Relaxed structures: In0.25Al0.75N/GaN on GaN(0001)

Each layer is strained to the substrate's lattice, and an alloy is one quasirandom cell.

A superlattice of the two layers (Al17Ga24In7N48), relaxed in r2SCAN:
96
Lattice="6.364 0 0 -3.182 5.5114 0 0 0 31.1546" pbc="T T T"
N 0.027 1.709 0.605
N -1.687 4.683 0.604
N 1.718 4.668 0.646
N 3.187 1.839 0.723
Al 4.819 0.933 1.242
Al 3.217 3.707 1.233
Al 1.573 0.91 1.284
In -0.005 3.672 1.33
N 4.944 1.02 3.107
N 3.353 3.774 3.091
N 1.481 0.861 3.214
N -0.098 3.619 3.46
Al 0.016 1.827 3.945
In 3.209 1.86 3.887
Al -1.598 4.616 3.926
In 1.663 4.63 3.951
N 0 1.828 5.895
N -1.615 4.606 5.852
N 3.193 1.861 6.017
N 1.614 4.604 6.069
Al 1.606 0.912 6.491
Al -0.016 3.699 6.48
Al 4.765 0.93 6.554
Al 3.201 3.686 6.573
N 1.724 0.855 8.354
N 4.65 0.873 8.409
N -0.012 3.831 8.373
N 3.193 3.675 8.467
In 0.02 1.845 9.045
Al -1.591 4.623 9.019
Al 1.591 4.617 9.011
Al 3.176 1.828 9.057
N -1.7 4.686 10.892
N 1.699 4.669 10.911
N 3.169 1.832 11.002
N 0.014 1.714 11.128
Al 3.196 3.704 11.537
Al 4.78 0.915 11.602
Al 1.581 0.895 11.652
In -0.016 3.715 11.693
N 3.325 3.752 13.419
N 4.89 0.976 13.468
N 1.479 0.828 13.571
N -0.123 3.598 13.809
Al -0.01 1.793 14.25
In 3.184 1.846 14.266
Al -1.621 4.589 14.273
In 1.638 4.596 14.324
N -0.025 1.795 16.188
N -1.638 4.578 16.199
N 3.165 1.823 16.397
N 1.577 4.576 16.436
Ga 1.549 0.889 16.92
Ga -0.051 3.636 16.889
Ga 4.773 0.915 16.976
Ga 3.182 3.664 16.988
N 1.564 0.897 18.877
N 4.764 0.911 18.915
N -0.032 3.649 18.86
N 3.175 3.661 18.922
Ga -0.013 1.826 19.534
Ga 3.16 1.818 19.523
Ga -1.601 4.579 19.534
Ga 1.564 4.573 19.509
N -0.007 1.828 21.479
N 3.169 1.823 21.474
N -1.597 4.583 21.48
N 1.576 4.578 21.465
Ga 1.582 0.907 22.114
Ga 4.764 0.904 22.101
Ga -0.008 3.663 22.114
Ga 3.17 3.664 22.1
N 1.586 0.911 24.061
N 4.771 0.91 24.051
N -0.003 3.668 24.06
N 3.178 3.67 24.05
Ga -0.005 1.831 24.691
Ga 3.181 1.832 24.68
Ga -1.595 4.585 24.691
Ga 1.589 4.587 24.691
N 0.002 1.838 26.641
N 3.189 1.838 26.624
N -1.587 4.59 26.641
N 1.595 4.592 26.641
Ga 1.602 0.922 27.258
Ga 4.771 0.921 27.27
Ga 0.006 3.675 27.28
Ga 3.185 3.668 27.271
N 1.614 0.931 29.197
N 4.773 0.928 29.217
N 0.013 3.68 29.24
N 3.191 3.667 29.219
Ga 0.018 1.825 29.835
Ga -1.591 4.614 29.834
Ga 3.187 1.838 29.888
Ga 1.614 4.606 29.856
